Relaxed point defects in ZnBeSe2 (Pna21)

Each is one defect in a periodic cell, named by the atoms that it adds and removes. Nearby atoms may have rearranged, and its site needn't be the most stable one. Unless it was free, the lattice is the bulk crystal's, which may come from another functional.

One Se vacancy (Be16Se31Zn16, charge +2), loosely relaxed in r2SCAN:
63
Lattice="-6.5852 -7.6503 6.2827 6.5852 -7.6503 6.2827 -6.5852 7.6503 6.2827" pbc="T T T"
Se 0.658 -2.774 2.451
Be -0.498 -0.998 3.142
Se -3.687 -2.962 5.372
Se -0.438 -0.846 5.386
Se -3.926 -6.578 5.594
Se 2.644 -6.584 5.615
Se -0.64 -4.882 5.597
Se -3.937 1.077 5.598
Be -6.049 -6.699 6.26
Be 0.515 -6.662 6.293
Be -2.767 -4.791 6.26
Be 3.782 -4.775 6.269
Zn 0.582 -2.875 6.302
Zn -2.699 -0.914 6.264
Be -6.063 0.969 6.268
Be -2.801 2.875 6.302
Zn -6.01 4.77 6.3
Se -6.101 -6.845 8.511
Se 0.428 -6.798 8.523
Se -2.877 -4.682 8.515
Se 3.703 -4.642 8.52
Se -6.114 0.828 8.526
Se -2.87 2.974 8.536
Se 0.661 -10.409 8.713
Se -2.664 -8.705 8.743
Se 3.949 -8.681 8.744
Se 0.634 -2.756 8.743
Se -2.623 -1.03 8.718
Be -3.805 -10.511 9.43
Be 2.825 -10.503 9.386
Be -0.533 -8.6 9.383
Zn 2.671 -6.703 9.437
Zn -0.566 -4.779 9.441
Be -0.476 -0.937 9.429
Zn -7.157 2.9 9.438
Zn -3.862 -6.713 9.486
Zn -3.858 0.964 9.486
Zn -7.454 -5.248 9.574
Be -3.249 -2.881 9.582
Be -7.406 -0.5 9.584
Se -0.48 -8.46 11.648
Se -3.743 -10.629 11.674
Se -10.328 -2.975 11.689
Se -3.717 -2.957 11.68
Se -7.047 -0.825 11.678
Se -0.431 -0.844 11.67
Se -0.664 -12.571 11.88
Se -3.93 -6.568 11.9
Se -7.231 -4.897 11.902
Se -0.638 -4.898 11.883
Zn 0.562 -10.555 11.951
Zn -2.741 -8.604 12.549
Zn -6.01 -2.876 12.524
Be -6.056 -6.707 12.575
Be -2.76 -4.787 12.578
Zn -9.333 -0.95 12.599
Zn -2.682 -0.911 12.596
Se -6.136 -6.788 14.81
Se -2.832 -4.678 14.807
Se -2.684 -8.721 15.004
Zn -3.897 -6.667 15.717
Zn -7.192 -4.781 15.68
Be -3.839 -10.507 15.757

One Se vacancy (Be16Se31Zn16, charge -2), relaxed in r2SCAN:
63
Lattice="-6.5852 -7.6503 6.2827 6.5852 -7.6503 6.2827 -6.5852 7.6503 6.2827" pbc="T T T"
Se 0.671 -2.764 2.475
Se -2.457 -0.959 2.5
Be -0.186 -0.863 3.326
Se -3.741 -2.945 5.399
Se -0.451 -0.851 5.531
Se 2.645 -6.564 5.605
Se -3.974 -6.548 5.641
Se -0.664 -4.874 5.623
Se -3.943 1.082 5.586
Be -6.165 -6.453 6.212
Be -2.707 2.86 6.248
Be 0.504 -6.681 6.291
Be 3.793 -4.734 6.281
Zn -6.013 -2.817 6.35
Zn -2.737 -0.927 6.334
Be -6.078 0.997 6.276
Zn -5.987 4.824 6.294
Be -2.81 -4.757 6.364
Zn 0.573 -2.882 6.368
Zn -6.668 -5.833 8.346
Se 0.459 -6.765 8.54
Se 3.887 -4.688 8.498
Se -6.138 0.84 8.534
Se -2.856 2.962 8.492
Se -2.98 -4.772 8.577
Se 0.711 -10.308 8.685
Se -2.692 -8.684 8.768
Se -5.962 -2.835 8.757
Se 0.657 -2.781 8.803
Se -2.639 -1.07 8.775
Be -3.767 -10.524 9.401
Be 2.865 -10.416 9.439
Be -0.536 -8.569 9.408
Zn 2.774 -6.633 9.395
Zn -0.713 -4.775 9.41
Be -3.834 -2.897 9.39
Be -7.078 -1.023 9.409
Zn -3.864 0.941 9.443
Be -0.498 -0.942 9.47
Zn -7.157 2.88 9.451
Zn -4.793 -7.227 9.578
Se -0.699 -12.382 11.694
Se -3.774 -10.594 11.674
Se -0.464 -8.453 11.668
Se -10.305 -2.969 11.67
Se -3.728 -2.935 11.685
Se -7.046 -0.834 11.671
Se -0.428 -0.762 11.717
Se -7.21 -4.93 11.811
Se -3.955 -6.548 11.921
Se -0.649 -4.84 11.888
Zn -6.045 -2.935 12.505
Zn -2.746 -8.546 12.569
Be -6.074 -6.633 12.65
Be -2.795 -4.757 12.571
Zn -9.312 -0.929 12.617
Zn -2.694 -0.921 12.619
Se -2.838 -4.621 14.84
Se -6.121 -6.775 14.882
Se -2.65 -8.703 15.024
Zn -7.148 -4.663 15.577
Be -3.727 -10.569 15.695
Zn -3.846 -6.673 15.769

One Se vacancy (Be16Se31Zn16, charge +1, atomic moments summing to 0.4 μB), loosely relaxed in r2SCAN:
63
Lattice="-6.5852 -7.6503 6.2827 6.5852 -7.6503 6.2827 -6.5852 7.6503 6.2827" pbc="T T T"
Se 0.642 -2.756 2.451
Be -0.516 -0.952 3.139
Se -3.772 -2.975 5.418
Se -0.442 -0.844 5.381
Se -3.935 -6.585 5.59
Se 2.642 -6.585 5.61
Se -0.645 -4.889 5.599
Se -3.941 1.068 5.595
Be -6.063 -6.708 6.28
Be 0.511 -6.681 6.291
Be -2.779 -4.783 6.258
Be 3.784 -4.776 6.284
Zn -6.054 -2.953 6.252
Zn 0.576 -2.871 6.29
Zn -2.712 -0.94 6.251
Be -6.076 0.948 6.267
Be -2.773 2.868 6.261
Zn -6.008 4.768 6.293
Se -6.133 -6.79 8.519
Se 0.454 -6.809 8.534
Se -2.853 -4.696 8.516
Se 3.747 -4.653 8.522
Se -6.126 0.814 8.528
Se -2.857 2.972 8.514
Se 0.646 -10.415 8.716
Se -2.646 -8.717 8.746
Se 3.936 -8.714 8.749
Se 0.632 -2.76 8.735
Se -2.654 -1.053 8.715
Zn -7.106 -4.677 9.309
Be -3.808 -10.518 9.416
Be 2.776 -10.516 9.425
Be -0.508 -8.621 9.422
Zn 2.729 -6.691 9.432
Zn -0.555 -4.79 9.434
Be -0.499 -0.95 9.421
Zn -7.155 2.893 9.435
Zn -3.886 -6.72 9.45
Be -3.378 -2.901 9.547
Be -7.351 -0.634 9.544
Zn -3.863 0.961 9.47
Se -3.746 -10.627 11.663
Se -0.437 -8.535 11.698
Se -10.328 -2.979 11.671
Se -3.731 -2.974 11.678
Se -7.042 -0.851 11.674
Se -0.449 -0.854 11.666
Se -7.224 -4.871 11.795
Se -0.668 -12.577 11.864
Se -3.944 -6.583 11.88
Se -0.644 -4.9 11.882
Zn -2.724 -8.598 12.542
Be -6.083 -6.673 12.538
Be -2.774 -4.802 12.572
Zn -6.027 -2.91 12.553
Zn -9.324 -0.955 12.59
Zn -2.705 -0.932 12.595
Se -6.152 -6.801 14.789
Se -2.836 -4.669 14.813
Se -2.698 -8.715 15.001
Be -3.828 -10.531 15.72
Zn -3.908 -6.669 15.709
Zn -7.176 -4.778 15.684

One Se vacancy (Be16Se31Zn16, charge -3, atomic moments summing to 0.5 μB), loosely relaxed in r2SCAN:
63
Lattice="-6.5852 -7.6503 6.2827 6.5852 -7.6503 6.2827 -6.5852 7.6503 6.2827" pbc="T T T"
Se 0.669 -2.657 2.481
Se -2.627 -1.06 2.524
Be -0.197 -0.737 3.351
Se -3.768 -2.956 5.402
Se -0.436 -0.825 5.532
Se -3.963 -6.555 5.599
Se 2.647 -6.557 5.613
Se -0.662 -4.857 5.615
Se -3.943 1.099 5.58
Be -6.158 -6.495 6.176
Be 0.504 -6.668 6.292
Be 3.796 -4.73 6.323
Zn -2.743 -0.923 6.293
Be -6.072 1.016 6.279
Be -2.708 2.874 6.256
Zn -5.989 4.871 6.299
Be -2.82 -4.76 6.351
Zn 0.58 -2.865 6.352
Zn -6.019 -2.82 6.393
Zn -6.599 -6.584 8.301
Se 0.454 -6.76 8.539
Se 3.868 -4.668 8.521
Se -6.15 0.902 8.538
Se -2.884 2.968 8.505
Se -2.958 -4.727 8.57
Se 0.645 -10.371 8.689
Se -2.638 -1.052 8.741
Se -2.633 -8.701 8.762
Se -5.962 -2.78 8.779
Se 0.656 -2.769 8.783
Be -3.773 -10.499 9.401
Be 2.743 -10.474 9.433
Be -0.508 -8.579 9.407
Zn 2.788 -6.636 9.375
Zn -0.705 -4.759 9.405
Be -3.846 -2.86 9.384
Be -7.052 -0.984 9.403
Be -0.508 -0.951 9.435
Zn -7.148 2.966 9.44
Zn -3.873 0.942 9.453
Zn -4.57 -7.08 9.56
Se -3.762 -10.588 11.669
Se -0.446 -8.446 11.67
Se -10.308 -2.957 11.666
Se -3.733 -2.93 11.676
Se -7.042 -0.817 11.669
Se -0.46 -0.779 11.657
Se -0.695 -12.388 11.756
Se -7.222 -4.913 11.816
Se -0.638 -4.818 11.89
Se -3.923 -6.535 11.981
Zn -6.05 -2.933 12.499
Zn -2.723 -8.549 12.578
Be -2.782 -4.735 12.588
Zn -9.311 -0.917 12.614
Be -6.073 -6.601 12.651
Zn -2.7 -0.928 12.664
Se -2.84 -4.621 14.842
Se -6.13 -6.768 14.878
Se -2.633 -8.708 15.025
Zn -7.197 -4.696 15.645
Be -3.743 -10.574 15.678
Zn -3.834 -6.683 15.738

One Zn vacancy (Be16Se32Zn15, charge -2), relaxed in r2SCAN:
63
Lattice="-6.5852 -7.6503 6.2827 6.5852 -7.6503 6.2827 -6.5852 7.6503 6.2827" pbc="T T T"
Se 0.644 -2.757 2.45
Be -0.512 -0.944 3.143
Se -3.816 -2.994 5.389
Se -0.456 -0.839 5.392
Se -3.947 -6.587 5.592
Se 2.636 -6.596 5.581
Se -0.642 -4.894 5.598
Se -3.931 1.061 5.6
Be 3.866 -4.817 6.247
Be -2.813 -4.723 6.235
Be -6.107 0.915 6.232
Be 0.508 -6.699 6.278
Be -6.126 -6.638 6.252
Zn 0.593 -2.872 6.258
Zn -2.77 -1.042 6.25
Be -2.77 2.855 6.274
Zn -6.011 4.773 6.281
Se -6.146 -6.798 8.523
Se 0.454 -6.795 8.524
Se -2.854 -4.661 8.518
Se 3.748 -4.679 8.523
Se -6.143 0.851 8.517
Se -2.835 2.98 8.524
Se 0.644 -10.409 8.745
Se -2.651 -8.707 8.745
Se 3.938 -8.718 8.739
Se 0.641 -2.764 8.719
Se -5.927 -2.732 8.661
Se -2.646 -1.071 8.725
Be -3.8 -10.517 9.425
Zn -3.88 -6.687 9.425
Zn 2.726 -6.693 9.441
Zn -0.599 -4.782 9.423
Zn -7.102 -4.681 9.383
Be -3.881 -2.854 9.414
Be -7.05 -1.017 9.411
Be -0.518 -0.957 9.414
Zn -3.871 0.942 9.405
Zn -7.162 2.863 9.434
Be 2.793 -10.529 9.489
Be -0.506 -8.588 9.491
Se -3.722 -10.63 11.668
Se -0.373 -8.545 11.675
Se -10.319 -2.976 11.666
Se -3.743 -2.979 11.677
Se -7.039 -0.855 11.677
Se -0.449 -0.855 11.668
Se -0.626 -12.498 11.921
Se -3.93 -6.602 11.881
Se -7.225 -4.887 11.86
Se -0.647 -4.882 11.874
Zn -2.586 -8.605 12.535
Be -6.072 -6.683 12.561
Be -2.787 -4.788 12.56
Zn -6.007 -2.882 12.601
Zn -2.718 -0.95 12.576
Zn -9.303 -0.931 12.581
Se -6.143 -6.793 14.811
Se -2.842 -4.683 14.808
Se -2.639 -8.722 15.012
Be -3.798 -10.52 15.685
Zn -3.868 -6.72 15.716
Zn -7.161 -4.765 15.819

One Zn vacancy (Be16Se32Zn15, charge -1, atomic moments summing to 0.7 μB), relaxed in r2SCAN:
63
Lattice="-6.5852 -7.6503 6.2827 6.5852 -7.6503 6.2827 -6.5852 7.6503 6.2827" pbc="T T T"
Se 0.646 -2.758 2.452
Be -0.511 -0.944 3.136
Se -3.798 -2.966 5.374
Se -0.461 -0.853 5.385
Se -3.951 -6.595 5.596
Se 2.633 -6.587 5.585
Se -0.67 -4.874 5.594
Se -3.921 1.074 5.592
Be -6.113 -6.655 6.271
Be 0.496 -6.691 6.276
Be 3.854 -4.807 6.26
Be -2.844 -4.746 6.267
Zn 0.585 -2.875 6.277
Zn -2.763 -0.999 6.271
Be -6.071 0.92 6.261
Be -2.76 2.865 6.277
Zn -6.011 4.767 6.282
Se -6.144 -6.791 8.529
Se 0.457 -6.791 8.52
Se -2.859 -4.664 8.527
Se 3.756 -4.674 8.521
Se -6.139 0.849 8.524
Se -2.833 2.978 8.523
Se -5.924 -2.736 8.634
Se 0.638 -10.416 8.737
Se -2.645 -8.707 8.748
Se 3.936 -8.713 8.739
Se 0.645 -2.762 8.731
Se -2.651 -1.07 8.733
Be -3.797 -10.518 9.42
Zn -3.878 -6.693 9.426
Zn 2.732 -6.682 9.429
Zn -0.595 -4.777 9.416
Zn -7.099 -4.675 9.387
Be -3.885 -2.855 9.416
Be -7.045 -1.02 9.412
Be -0.518 -0.952 9.41
Zn -3.867 0.946 9.413
Zn -7.16 2.868 9.43
Be 2.782 -10.519 9.457
Be -0.498 -8.59 9.459
Se -3.734 -10.637 11.663
Se -0.381 -8.526 11.657
Se -10.321 -2.975 11.665
Se -3.741 -2.983 11.674
Se -7.033 -0.853 11.675
Se -0.457 -0.854 11.663
Se -0.626 -12.507 11.912
Se -3.916 -6.624 11.884
Se -7.212 -4.892 11.86
Se -0.648 -4.9 11.868
Zn -2.61 -8.641 12.561
Be -6.074 -6.699 12.563
Be -2.791 -4.795 12.562
Zn -6.005 -2.883 12.589
Zn -2.726 -0.953 12.573
Zn -9.296 -0.94 12.583
Se -6.141 -6.788 14.811
Se -2.845 -4.683 14.811
Se -2.633 -8.719 15.02
Be -3.792 -10.519 15.689
Zn -3.868 -6.719 15.717
Zn -7.168 -4.769 15.808

One Be vacancy (Be15Se32Zn16, charge -2), relaxed in r2SCAN:
63
Lattice="-6.5852 -7.6503 6.2827 6.5852 -7.6503 6.2827 -6.5852 7.6503 6.2827" pbc="T T T"
Se 0.637 -2.75 2.443
Be -0.489 -0.906 3.171
Se -3.749 -2.989 5.377
Se -0.469 -0.849 5.423
Se -3.916 -6.565 5.606
Se 2.664 -6.581 5.602
Se -0.61 -4.877 5.581
Se -3.936 1.069 5.579
Be -2.762 -4.838 6.235
Be 3.836 -4.729 6.237
Zn -6.06 4.838 6.245
Be 0.533 -6.691 6.253
Zn -6.063 -2.955 6.255
Zn 0.576 -2.867 6.297
Zn -2.742 -0.972 6.284
Be -6.072 0.958 6.265
Be -2.787 2.883 6.277
Se -6.15 -6.833 8.528
Se 0.445 -6.805 8.511
Se -2.845 -4.69 8.518
Se 3.742 -4.662 8.519
Se -6.14 0.841 8.517
Se -2.856 2.974 8.521
Se 0.642 -10.413 8.738
Se -2.646 -8.708 8.721
Se 3.941 -8.715 8.729
Se -5.952 -2.789 8.728
Se 0.649 -2.781 8.732
Se -2.669 -1.073 8.725
Be -3.813 -10.504 9.399
Be 2.785 -10.508 9.416
Be -0.521 -8.612 9.414
Zn -3.957 -6.712 9.428
Zn 2.726 -6.699 9.399
Zn -7.135 -4.872 9.425
Zn -0.594 -4.782 9.433
Be -3.817 -2.883 9.405
Be -7.09 -0.984 9.411
Zn -3.872 0.946 9.447
Zn -7.157 2.893 9.415
Be -0.53 -0.998 9.461
Se -0.429 -0.839 11.627
Se -3.772 -10.592 11.652
Se -0.439 -8.497 11.666
Se -10.324 -2.96 11.678
Se -3.749 -2.982 11.662
Se -7.003 -0.862 11.658
Se -0.684 -12.544 11.885
Se -3.941 -6.584 11.895
Se -7.237 -4.889 11.893
Se -0.644 -4.901 11.88
Zn -2.618 -0.956 12.531
Zn -9.302 -0.862 12.532
Zn -2.711 -8.592 12.57
Be -6.082 -6.69 12.602
Be -2.784 -4.784 12.556
Zn -6.003 -2.887 12.584
Se -6.142 -6.805 14.831
Se -2.845 -4.674 14.801
Se -2.646 -8.716 15.013
Be -3.796 -10.524 15.714
Zn -3.864 -6.698 15.798
Zn -7.181 -4.774 15.797

One Be vacancy (Be15Se32Zn16, charge -1, atomic moments summing to 0.7 μB), loosely relaxed in r2SCAN:
63
Lattice="-6.5852 -7.6503 6.2827 6.5852 -7.6503 6.2827 -6.5852 7.6503 6.2827" pbc="T T T"
Se 0.639 -2.745 2.449
Be -0.497 -0.904 3.172
Se -3.741 -2.995 5.379
Se -0.454 -0.854 5.421
Se -3.922 -6.561 5.594
Se 2.642 -6.593 5.6
Se -0.609 -4.878 5.586
Se -3.933 1.068 5.582
Be 0.512 -6.701 6.264
Be -2.758 -4.836 6.25
Be 3.803 -4.778 6.272
Zn -6.017 -2.931 6.287
Zn 0.588 -2.876 6.305
Zn -2.732 -0.967 6.28
Be -6.059 0.955 6.278
Be -2.78 2.878 6.277
Zn -6.007 4.84 6.269
Se -6.157 -6.832 8.507
Se 0.448 -6.806 8.518
Se -2.844 -4.685 8.519
Se 3.739 -4.672 8.531
Se -6.138 0.846 8.521
Se -2.862 2.971 8.52
Se 0.641 -10.414 8.742
Se -2.654 -8.704 8.732
Se 3.938 -8.718 8.73
Se -5.952 -2.793 8.74
Se 0.643 -2.773 8.746
Se -2.673 -1.07 8.72
Be -3.809 -10.505 9.4
Be 2.784 -10.511 9.418
Be -0.526 -8.611 9.411
Zn -3.964 -6.7 9.413
Zn 2.721 -6.707 9.406
Zn -7.137 -4.874 9.433
Zn -0.595 -4.784 9.426
Be -3.813 -2.882 9.408
Be -7.094 -0.978 9.41
Be -0.54 -0.971 9.429
Zn -3.875 0.944 9.444
Zn -7.159 2.893 9.421
Se -0.469 -0.838 11.618
Se -3.737 -10.609 11.657
Se -0.449 -8.507 11.666
Se -10.309 -2.955 11.672
Se -3.745 -2.987 11.665
Se -7.021 -0.865 11.657
Se -0.702 -12.521 11.838
Se -3.935 -6.585 11.878
Se -7.231 -4.891 11.892
Se -0.633 -4.884 11.876
Zn -2.667 -0.955 12.55
Zn -2.716 -8.587 12.583
Be -6.071 -6.69 12.586
Be -2.776 -4.79 12.558
Zn -6.007 -2.884 12.581
Zn -9.309 -0.866 12.551
Se -6.124 -6.804 14.819
Se -2.84 -4.667 14.799
Se -2.648 -8.714 15.022
Be -3.799 -10.519 15.711
Zn -7.178 -4.784 15.722
Zn -3.846 -6.686 15.785

One interstitial Se atom (Be16Se33Zn16, charge -2), loosely relaxed in r2SCAN:
65
Lattice="-6.5852 -7.6503 6.2827 6.5852 -7.6503 6.2827 -6.5852 7.6503 6.2827" pbc="T T T"
Se 0.64 -2.889 2.488
Se -2.379 -1.175 2.58
Be -0.314 -1.022 3.205
Se 2.683 -6.461 5.368
Se -3.767 -2.944 5.36
Se -0.4 -0.852 5.441
Se -3.972 1.076 5.558
Se -3.943 -6.577 5.652
Se -0.678 -4.878 5.659
Be 0.567 -6.704 6.194
Be -6.149 0.99 6.216
Be -2.797 2.866 6.22
Be -6.081 -6.718 6.32
Be 3.813 -4.768 6.257
Zn 0.583 -2.899 6.326
Zn -6.029 -2.829 6.28
Zn -2.715 -0.936 6.254
Zn -6.038 4.84 6.321
Be -2.842 -4.705 6.372
Se 1.366 -7.641 7.966
Se -2.821 2.858 8.448
Se 3.782 -4.656 8.514
Se -3.173 -4.279 8.52
Se -6.226 0.852 8.475
Se -5.999 -6.826 8.57
Se -2.787 -9.133 8.743
Se -1.28 -6.619 8.704
Se -6.091 -2.661 8.728
Se -2.661 -0.98 8.702
Se 0.61 -10.581 8.783
Se 0.615 -2.747 8.768
Be -0.434 -8.526 9.268
Zn -3.93 0.952 9.282
Be -3.872 -10.793 9.419
Be 2.792 -10.527 9.415
Zn -3.588 -6.715 9.386
Zn 2.936 -6.735 9.438
Zn -7.098 -4.807 9.414
Be -3.994 -2.586 9.439
Be -7.251 -0.925 9.388
Zn -0.877 -4.49 9.501
Be -0.537 -0.944 9.485
Zn -7.238 2.843 9.492
Se -0.444 -8.487 11.595
Se -10.365 -2.978 11.64
Se -7.123 -0.838 11.609
Se -3.752 -10.639 11.681
Se -3.808 -2.885 11.694
Se -0.552 -0.827 11.727
Se -0.631 -12.536 11.916
Se -3.938 -6.538 11.857
Se -7.236 -4.892 11.862
Se -0.695 -4.795 11.928
Zn -2.721 -8.564 12.484
Be -6.053 -6.677 12.575
Be -2.828 -4.728 12.564
Zn -6.061 -2.834 12.619
Zn -9.332 -0.97 12.687
Zn -3.028 -0.828 12.788
Se -6.148 -6.846 14.824
Se -2.882 -4.705 14.824
Se -2.757 -8.687 14.966
Be -3.825 -10.531 15.701
Zn -3.919 -6.69 15.776
Zn -7.187 -4.868 15.75

One interstitial Se atom (Be16Se33Zn16, charge -1, atomic moments summing to 0.7 μB), loosely relaxed in r2SCAN:
65
Lattice="-6.5852 -7.6503 6.2827 6.5852 -7.6503 6.2827 -6.5852 7.6503 6.2827" pbc="T T T"
Se 0.609 -2.863 2.485
Se -2.481 -1.134 2.496
Be -0.399 -1.004 3.167
Se 2.737 -6.543 5.424
Se -3.767 -2.945 5.358
Se -0.423 -0.851 5.407
Se -3.932 -6.57 5.639
Se -0.655 -4.902 5.636
Se -3.966 1.073 5.58
Be 0.617 -6.721 6.163
Be -6.139 0.989 6.235
Be -2.791 2.864 6.242
Be -6.064 -6.693 6.318
Be 3.821 -4.781 6.265
Be -2.818 -4.722 6.332
Zn 0.566 -2.904 6.299
Zn -6.03 -2.84 6.284
Zn -2.717 -0.94 6.258
Zn -5.998 4.814 6.33
Se 1.232 -7.49 8.089
Se 3.785 -4.635 8.514
Se -3.146 -4.378 8.517
Se -6.203 0.861 8.495
Se -2.843 2.884 8.475
Se -6.056 -6.819 8.559
Se -1.165 -6.589 8.679
Se -6.069 -2.675 8.729
Se 0.624 -2.747 8.745
Se -2.657 -1.032 8.705
Se 0.57 -10.533 8.779
Se -2.836 -9.051 8.755
Zn -3.898 0.929 9.312
Be -3.902 -10.757 9.439
Be 2.749 -10.508 9.406
Be -0.629 -8.62 9.38
Zn -3.67 -6.722 9.379
Zn -7.114 -4.791 9.425
Be -7.224 -0.924 9.389
Be -0.523 -0.948 9.431
Zn 2.942 -6.682 9.473
Zn -0.841 -4.46 9.55
Be -3.979 -2.656 9.459
Zn -7.259 2.849 9.473
Se -0.47 -8.487 11.636
Se -7.1 -0.835 11.615
Se -3.762 -10.656 11.688
Se -10.342 -2.977 11.652
Se -3.801 -2.898 11.703
Se -0.454 -0.835 11.679
Se -3.935 -6.557 11.846
Se -0.627 -12.542 11.907
Se -7.233 -4.89 11.87
Se -0.692 -4.801 11.947
Zn -2.738 -8.582 12.524
Be -6.061 -6.682 12.553
Be -2.836 -4.742 12.57
Zn -6.064 -2.831 12.618
Zn -2.742 -0.892 12.63
Zn -9.317 -0.954 12.655
Se -6.153 -6.83 14.804
Se -2.914 -4.687 14.819
Se -2.744 -8.686 14.986
Be -3.82 -10.519 15.708
Zn -7.191 -4.857 15.742
Zn -3.922 -6.688 15.761

One interstitial Zn atom (Be16Se32Zn17, charge +2), relaxed in r2SCAN:
65
Lattice="-6.5852 -7.6503 6.2827 6.5852 -7.6503 6.2827 -6.5852 7.6503 6.2827" pbc="T T T"
Se 0.667 -2.766 2.462
Be -0.511 -0.978 3.109
Se -3.729 -2.984 5.406
Se -0.448 -0.856 5.387
Se -3.953 -6.651 5.579
Se 2.661 -6.598 5.594
Se -0.652 -4.874 5.602
Se -3.969 1.119 5.569
Be -2.854 -4.89 6.224
Zn 0.764 -2.843 6.185
Zn -2.78 -0.824 6.197
Be -6.075 -6.706 6.283
Be 0.534 -6.711 6.3
Be 3.848 -4.816 6.277
Zn -6.026 -2.883 6.324
Be -6.088 0.955 6.289
Be -2.76 2.878 6.264
Zn -5.996 4.777 6.301
Zn -1.578 -2.953 7.359
Se -6.14 -6.807 8.533
Se 0.46 -6.826 8.526
Se 3.759 -4.694 8.512
Se -6.154 0.842 8.533
Se -2.812 2.969 8.505
Se -2.873 -4.713 8.554
Se -2.615 -8.745 8.719
Se 3.943 -8.724 8.741
Se 0.611 -2.789 8.733
Se -2.647 -1.085 8.729
Se 0.663 -10.425 8.76
Se -5.951 -2.762 8.754
Be -3.774 -10.534 9.388
Be 2.8 -10.524 9.395
Be -0.489 -8.634 9.432
Zn 2.726 -6.709 9.407
Be -7.097 -0.965 9.443
Zn -7.171 2.893 9.381
Zn -3.933 -6.884 9.491
Zn -0.552 -4.885 9.525
Zn -7.156 -4.778 9.45
Be -3.865 -2.88 9.478
Be -0.49 -0.926 9.466
Zn -3.95 1.077 9.453
Se -3.634 -10.638 11.637
Se -10.328 -2.982 11.649
Se -0.417 -8.507 11.672
Se -3.744 -2.984 11.687
Se -0.447 -0.858 11.681
Se -7.013 -0.847 11.678
Se -0.614 -12.552 11.882
Se -3.931 -6.604 11.893
Se -7.218 -4.896 11.884
Se -0.649 -4.888 11.923
Zn -2.664 -8.59 12.587
Be -6.067 -6.682 12.582
Be -2.79 -4.789 12.569
Zn -6.003 -2.884 12.598
Zn -9.269 -0.98 12.562
Zn -2.708 -0.967 12.579
Se -6.132 -6.814 14.814
Se -2.85 -4.69 14.815
Se -2.641 -8.729 15.019
Be -3.702 -10.546 15.706
Zn -3.866 -6.722 15.7
Zn -7.14 -4.784 15.727

One interstitial Be atom (Be17Se32Zn16, charge +2), relaxed in r2SCAN:
65
Lattice="-6.5852 -7.6503 6.2827 6.5852 -7.6503 6.2827 -6.5852 7.6503 6.2827" pbc="T T T"
Se 0.64 -2.776 2.447
Be -0.51 -0.993 3.127
Se -3.749 -2.979 5.441
Se -0.41 -0.866 5.374
Se -3.942 -6.609 5.593
Se 2.64 -6.593 5.58
Se -0.64 -4.903 5.603
Se -3.961 1.091 5.577
Be -2.75 -4.865 6.242
Zn -6.165 -2.89 6.174
Zn -2.65 -0.818 6.182
Be -6.073 -6.722 6.256
Be 0.51 -6.713 6.268
Be 3.784 -4.79 6.265
Zn 0.6 -2.904 6.281
Be -6.087 0.965 6.277
Be -2.783 2.879 6.262
Zn -6.005 4.762 6.294
Be -3.842 -2.829 7.6
Se -6.151 -6.84 8.497
Se 0.424 -6.8 8.512
Se 3.744 -4.673 8.51
Se -6.159 0.862 8.513
Se -2.849 2.965 8.505
Se -2.861 -4.668 8.563
Se -2.652 -8.721 8.726
Se -5.88 -2.792 8.719
Se 0.669 -2.776 8.717
Se -2.704 -1.118 8.724
Se 0.608 -10.424 8.756
Se 3.925 -8.699 8.752
Be 2.75 -10.497 9.196
Be -3.808 -10.527 9.407
Be -0.529 -8.599 9.413
Zn 2.682 -6.676 9.411
Zn -7.197 -4.877 9.431
Be -0.464 -1.006 9.405
Be -7.099 -0.912 9.412
Zn -3.931 1.001 9.428
Zn -7.164 2.89 9.448
Zn -3.939 -6.794 9.459
Zn -0.501 -4.764 9.457
Be -3.798 -2.896 9.728
Se -3.737 -10.639 11.649
Se -7.033 -0.863 11.648
Se -0.454 -0.872 11.64
Se -0.473 -8.476 11.656
Se -10.331 -2.978 11.66
Se -3.746 -2.978 11.834
Se -0.666 -12.586 11.862
Se -3.937 -6.592 11.88
Se -7.231 -4.899 11.864
Se -0.656 -4.894 11.88
Zn -2.741 -8.62 12.571
Be -6.067 -6.69 12.558
Be -2.768 -4.828 12.596
Zn -6.074 -2.883 12.597
Zn -9.296 -0.972 12.566
Zn -2.687 -0.898 12.59
Se -6.16 -6.827 14.797
Se -2.855 -4.696 14.84
Se -2.631 -8.728 15.011
Be -3.781 -10.519 15.706
Zn -3.891 -6.74 15.714
Zn -7.189 -4.812 15.701
